Relaxed crystal structures

Bi3GaSe6 (R-3m), relaxed in r2SCAN+rVV10:
{"group": "R-3m", "cell": {"a": 4.048, "c": 55.206}, "sites": [["Bi", "3a", 0, 0, 0], ["Bi", "6c", 0, 0, 0.1022], ["Ga", "3b", 0, 0, 0.5], ["Se", "6c", 0, 0, 0.1919], ["Se", "6c", 0, 0, 0.3021], ["Se", "6c", 0, 0, 0.4069]]}

Bi3GaSe6 (P3m1), relaxed in r2SCAN+rVV10:
{"group": "P3m1", "cell": {"a": 4.078, "c": 19.575}, "sites": [["Se", "1a", 0, 0, 0], ["Bi", "1b", "1/3", "2/3", 0.0814], ["Se", "1c", "2/3", "1/3", 0.1804], ["Bi", "1a", 0, 0, 0.2817], ["Se", "1b", "1/3", "2/3", 0.3624], ["Se", "1c", "2/3", "1/3", 0.5059], ["Bi", "1a", 0, 0, 0.5877], ["Se", "1b", "1/3", "2/3", 0.6825], ["Ga", "1b", "1/3", "2/3", 0.8015], ["Se", "1c", "2/3", "1/3", 0.8517]]}

Bi3GaSe6 (P21/m), relaxed in r2SCAN+rVV10:
{"group": "P2_1/m", "cell": {"a": 12.405, "b": 4.067, "c": 12.468, "beta": 115.98}, "sites": [["Bi", "2e", 0.0108, 0.75, 0.1479], ["Bi", "2e", 0.666, 0.75, 0.8071], ["Bi", "2e", 0.7431, 0.25, 0.1992], ["Ga", "2e", 0.6121, 0.75, 0.3474], ["Se", "2e", 0.818, 0.25, -0.0084], ["Se", "2e", 0.1688, 0.25, 0.2862], ["Se", "2e", 0.5677, 0.25, 0.6263], ["Se", "2e", 0.5476, 0.75, 0.1361], ["Se", "2e", 0.9233, 0.75, 0.3146], ["Se", "2e", 0.7382, 0.25, 0.4261]]}

Bi3GaSe6 (C2/m), relaxed in r2SCAN+rVV10:
{"group": "C2/m", "cell": {"a": 21.412, "b": 4.08, "c": 13.437, "beta": 100.49}, "sites": [["Bi", "4i", 0.3471, 0.5, 0.0024], ["Bi", "4i", 0.18, 0.5, 0.7355], ["Bi", "4i", 0.367, 0, 0.7489], ["Ga", "4i", 0.3945, 0.5, 0.5418], ["Se", "4i", 0.2617, 0, 0.8674], ["Se", "4i", 0.4074, 0, 0.1344], ["Se", "4i", 0.1, 0, 0.6351], ["Se", "4i", 0.2981, 0.5, 0.6093], ["Se", "4i", 0.4368, 0.5, 0.8809], ["Se", "4i", 0.4549, 0, 0.6104]]}

Bi3GaSe6 (C2/m), relaxed in r2SCAN+rVV10:
{"group": "C2/m", "cell": {"a": 27.94, "b": 4.062, "c": 12.547, "beta": 127.46}, "sites": [["Bi", "4i", 0.3241, 0.5, 0.0382], ["Bi", "4i", 0.1446, 0.5, 0.6287], ["Bi", "4i", 0.3398, 0, 0.7591], ["Ga", "4i", 0.4207, 0.5, 0.6765], ["Se", "4i", 0.2408, 0, 0.819], ["Se", "4i", 0.4001, 0, 0.2279], ["Se", "4i", 0.4454, 0.5, 0.5254], ["Se", "4i", 0.3141, 0.5, 0.5544], ["Se", "4i", 0.3991, 0.5, 0.9658], ["Se", "4i", 0.4555, 0, 0.8188]]}

Bi3GaSe6 (P3m1), relaxed in r2SCAN+rVV10:
{"group": "P3m1", "cell": {"a": 4.046, "c": 39.068}, "sites": [["Se", "1a", 0, 0, 0], ["Bi", "1b", "1/3", "2/3", 0.041], ["Se", "1c", "2/3", "1/3", 0.0913], ["Bi", "1a", 0, 0, 0.1421], ["Se", "1b", "1/3", "2/3", 0.1831], ["Se", "1c", "2/3", "1/3", 0.2561], ["Bi", "1a", 0, 0, 0.2972], ["Se", "1b", "1/3", "2/3", 0.3474], ["Bi", "1c", "2/3", "1/3", 0.3982], ["Se", "1a", 0, 0, 0.4391], ["Se", "1b", "1/3", "2/3", 0.5121], ["Bi", "1c", "2/3", "1/3", 0.5533], ["Se", "1a", 0, 0, 0.6035], ["Bi", "1b", "1/3", "2/3", 0.6543], ["Se", "1c", "2/3", "1/3", 0.6952], ["Se", "1a", 0, 0, 0.7684], ["Ga", "1b", "1/3", "2/3", 0.798], ["Se", "1c", "2/3", "1/3", 0.837], ["Ga", "1c", "2/3", "1/3", 0.897], ["Se", "1b", "1/3", "2/3", 0.9228]]}

Bi3GaSe6 (P21/m), relaxed in r2SCAN+rVV10:
{"group": "P2_1/m", "cell": {"a": 12.729, "b": 4.075, "c": 11.287, "beta": 98.04}, "sites": [["Ga", "2e", 0.0721, 0.25, 0.1033], ["Se", "2e", 0.116, 0.75, -0.0161], ["Se", "2e", 0.1807, 0.25, 0.2862], ["Bi", "2e", 0.131, 0.75, 0.4683], ["Se", "2e", 0.9267, 0.75, 0.3669], ["Bi", "2e", 0.5186, 0.25, 0.3375], ["Bi", "2e", 0.6444, 0.75, 0.0671], ["Se", "2e", 0.6278, 0.75, 0.4724], ["Se", "2e", 0.7069, 0.25, 0.2325], ["Se", "2e", 0.447, 0.75, 0.1301]]}

Bi3GaSe6 (Pnma), relaxed in r2SCAN+rVV10:
{"group": "Pnma", "cell": {"a": 23.326, "b": 4.082, "c": 12.318}, "sites": [["Bi", "4c", 0.9377, 0.75, 0.0921], ["Bi", "4c", 0.0656, 0.25, 0.2673], ["Bi", "4c", 0.7863, 0.25, -0.0061], ["Ga", "4c", 0.6619, 0.75, 0.059], ["Se", "4c", 0.9146, 0.25, 0.9112], ["Se", "4c", 0.9484, 0.25, 0.254], ["Se", "4c", 0.0588, 0.75, 0.4294], ["Se", "4c", 0.7105, 0.75, 0.8929], ["Se", "4c", 0.8261, 0.75, 0.1453], ["Se", "4c", 0.6982, 0.25, 0.1587]]}

Bi3GaSe6 (P-3m1), relaxed in r2SCAN+rVV10:
{"group": "P-3m1", "cell": {"a": 8.169, "c": 9.935}, "sites": [["Se", "1a", 0, 0, 0], ["Se", "3e", 0.5, 0, 0], ["Bi", "6i", 0.8284, 0.1716, 0.1816], ["Se", "6i", 0.1718, 0.8282, 0.3449], ["Se", "2d", "1/3", "2/3", 0.6526], ["Ga", "2d", "1/3", "2/3", 0.2748]]}

Bi3GaSe6 (Pm), relaxed in r2SCAN+rVV10:
{"group": "Pm", "cell": {"a": 26.952, "b": 4.064, "c": 10.924, "beta": 104.81}, "sites": [["Bi", "1a", 0.7034, 0, 0.3305], ["Bi", "1b", 0.8276, 0.5, 0.2811], ["Bi", "1a", 0.9526, 0, 0.21], ["Bi", "1b", 0.0779, 0.5, 0.1452], ["Bi", "1a", 0.2012, 0, 0.0852], ["Bi", "1b", 0.3254, 0.5, 0.018], ["Bi", "1a", 0.3067, 0, 0.6566], ["Bi", "1b", 0.1783, 0.5, 0.6916], ["Bi", "1a", 0.0538, 0, 0.764], ["Bi", "1b", 0.9286, 0.5, 0.8294], ["Bi", "1a", 0.8047, 0, 0.8914], ["Bi", "1b", 0.6776, 0.5, 0.9477], ["Ga", "1b", 0.5908, 0.5, 0.3454], ["Ga", "1b", 0.4117, 0.5, 0.6164], ["Ga", "1a", 0.4743, 0, 0.147], ["Ga", "1a", 0.5286, 0, 0.8062], ["Se", "1a", 0.0045, 0, -0.0136], ["Se", "1b", 0.1293, 0.5, 0.9255], ["Se", "1b", 0.8785, 0.5, 0.0474], ["Se", "1a", 0.253, 0, 0.8618], ["Se", "1a", 0.7519, 0, 0.1116], ["Se", "1b", 0.7756, 0.5, 0.4654], ["Se", "1a", 0.8976, 0, 0.3986], ["Se", "1b", 0.0209, 0.5, 0.3334], ["Se", "1a", 0.1465, 0, 0.2728], ["Se", "1b", 0.2717, 0.5, 0.2069], ["Se", "1a", 0.3871, 0, 0.1624], ["Se", "1b", 0.2382, 0.5, 0.5177], ["Se", "1a", 0.1102, 0, 0.5721], ["Se", "1b", 0.9864, 0.5, 0.64], ["Se", "1a", 0.8609, 0, 0.7035], ["Se", "1b", 0.7356, 0.5, 0.7662], ["Se", "1a", 0.6183, 0, 0.7961], ["Se", "1b", 0.6366, 0.5, 0.1832], ["Se", "1b", 0.3805, 0.5, 0.8031], ["Se", "1a", 0.6233, 0, 0.4719], ["Se", "1a", 0.3779, 0, 0.4921], ["Se", "1b", 0.4985, 0.5, 0.2904], ["Se", "1b", 0.5041, 0.5, 0.6679], ["Se", "1a", 0.5329, 0, 0.0214]]}

Bi3GaSe6 (Pnma), relaxed in r2SCAN+rVV10:
{"group": "Pnma", "cell": {"a": 22.265, "b": 4.064, "c": 12.515}, "sites": [["Bi", "4c", 0.0735, 0.75, 0.9403], ["Bi", "4c", 0.1028, 0.25, 0.2366], ["Bi", "4c", 0.0941, 0.25, 0.646], ["Ga", "4c", 0.171, 0.75, 0.4511], ["Se", "4c", 0.9927, 0.25, 0.8262], ["Se", "4c", 0.1468, 0.25, 0.0314], ["Se", "4c", 0.1928, 0.75, 0.265], ["Se", "4c", 0.0651, 0.75, 0.4782], ["Se", "4c", 0.1534, 0.75, 0.7738], ["Se", "4c", 0.2083, 0.25, 0.5435]]}

Bi3InSe6 (P3m1), relaxed in r2SCAN+rVV10:
{"group": "P3m1", "cell": {"a": 4.149, "c": 19.621}, "sites": [["Se", "1a", 0, 0, 0], ["Bi", "1b", "1/3", "2/3", 0.0795], ["Se", "1c", "2/3", "1/3", 0.1765], ["Bi", "1a", 0, 0, 0.2764], ["Se", "1b", "1/3", "2/3", 0.3551], ["Se", "1c", "2/3", "1/3", 0.4953], ["Bi", "1a", 0, 0, 0.575], ["Se", "1b", "1/3", "2/3", 0.6674], ["In", "1b", "1/3", "2/3", 0.7955], ["Se", "1c", "2/3", "1/3", 0.854]]}

Bi3InSe6 (P21/m), relaxed in r2SCAN+rVV10:
{"group": "P2_1/m", "cell": {"a": 12.516, "b": 4.146, "c": 12.518, "beta": 115.92}, "sites": [["Bi", "2e", 0.0033, 0.75, 0.1407], ["Bi", "2e", 0.6711, 0.75, 0.8076], ["Bi", "2e", 0.7397, 0.25, 0.1971], ["In", "2e", 0.6201, 0.75, 0.3645], ["Se", "2e", 0.8114, 0.25, -0.0095], ["Se", "2e", 0.1588, 0.25, 0.2758], ["Se", "2e", 0.5819, 0.25, 0.6273], ["Se", "2e", 0.5513, 0.75, 0.1357], ["Se", "2e", 0.9205, 0.75, 0.3066], ["Se", "2e", 0.7612, 0.25, 0.4371]]}

Bi3GaSe6 (P21/m), relaxed in r2SCAN+rVV10:
{"group": "P2_1/m", "cell": {"a": 14.254, "b": 4.082, "c": 11.783, "beta": 122.79}, "sites": [["Bi", "2e", 0.0538, 0.75, 0.1927], ["Bi", "2e", 0.6874, 0.75, 0.8007], ["Ga", "2e", 0.8486, 0.25, 0.233], ["Bi", "2e", 0.5616, 0.75, 0.1853], ["Se", "2e", 0.8578, 0.25, 0.0313], ["Se", "2e", 0.2051, 0.25, 0.351], ["Se", "2e", 0.541, 0.25, 0.6445], ["Se", "2e", 0.6054, 0.75, 0.9791], ["Se", "2e", 0.9681, 0.75, 0.3498], ["Se", "2e", 0.7363, 0.25, 0.3247]]}

Bi3GaSe6 (P21/m), relaxed in r2SCAN:
{"group": "P2_1/m", "cell": {"a": 12.545, "b": 4.091, "c": 12.791, "beta": 115.32}, "sites": [["Bi", "2e", 0.0054, 0.75, 0.1446], ["Bi", "2e", 0.6754, 0.75, 0.8077], ["Bi", "2e", 0.7369, 0.25, 0.1935], ["Ga", "2e", 0.6035, 0.75, 0.3366], ["Se", "2e", 0.8199, 0.25, 0.9905], ["Se", "2e", 0.1606, 0.25, 0.2812], ["Se", "2e", 0.5728, 0.25, 0.6337], ["Se", "2e", 0.5459, 0.75, 0.1331], ["Se", "2e", 0.9145, 0.75, 0.304], ["Se", "2e", 0.7277, 0.25, 0.4126]]}

Bi3GaSe6 (Pnma), relaxed in r2SCAN+rVV10:
{"group": "Pnma", "cell": {"a": 14.134, "b": 4.022, "c": 19.884}, "sites": [["Bi", "4c", 0.024, 0.25, 0.1766], ["Bi", "4c", 0.0568, 0.25, 0.4222], ["Bi", "4c", 0.3522, 0.25, 0.5176], ["Ga", "4c", 0.2578, 0.25, 0.8079], ["Se", "4c", 0.0331, 0.25, 0.9245], ["Se", "4c", 0.0863, 0.25, 0.5575], ["Se", "4c", 0.2017, 0.25, 0.1084], ["Se", "4c", 0.2855, 0.25, 0.927], ["Se", "4c", 0.3225, 0.25, 0.2652], ["Se", "4c", 0.4258, 0.25, 0.7746]]}

Bi3GaSe6 (Pnma), relaxed in r2SCAN:
{"group": "Pnma", "cell": {"a": 14.281, "b": 4.048, "c": 20.148}, "sites": [["Bi", "4c", 0.024, 0.25, 0.1769], ["Bi", "4c", 0.0579, 0.25, 0.4238], ["Bi", "4c", 0.355, 0.25, 0.5186], ["Ga", "4c", 0.259, 0.25, 0.8088], ["Se", "4c", 0.0327, 0.25, 0.9243], ["Se", "4c", 0.0847, 0.25, 0.5568], ["Se", "4c", 0.1988, 0.25, 0.1076], ["Se", "4c", 0.2867, 0.25, 0.9264], ["Se", "4c", 0.3209, 0.25, 0.2677], ["Se", "4c", 0.4246, 0.25, 0.7726]]}
